Relaxed surfaces of LiSeSi (P-3m1)

Miller indices refer to the conventional cell with roughly a = 4.0 Å, c = 8.8 Å. A slab's termination, or an adsorbate's site, needn't be the most stable one. Unless it was free, the lattice is the bulk crystal's, which may come from another functional.

A (0001) slab (4 Li, 4 Se and 4 Si atoms), relaxed in r2SCAN+rVV10:
12
Lattice="4.0672 0 0 -2.0336 3.5223 0 0 0 29.1084" pbc="T T F"
Li 2.034 1.174 7.229
Se 0 2.348 7.596
Si 0 2.348 9.894
Si 2.034 1.174 10.628
Se 2.034 1.174 12.917
Li 0 2.348 13.496
Li 2.034 1.174 15.612
Se 0 2.348 16.191
Si 0 2.348 18.48
Si 2.034 1.174 19.215
Se 2.034 1.174 21.512
Li 0 2.348 21.88
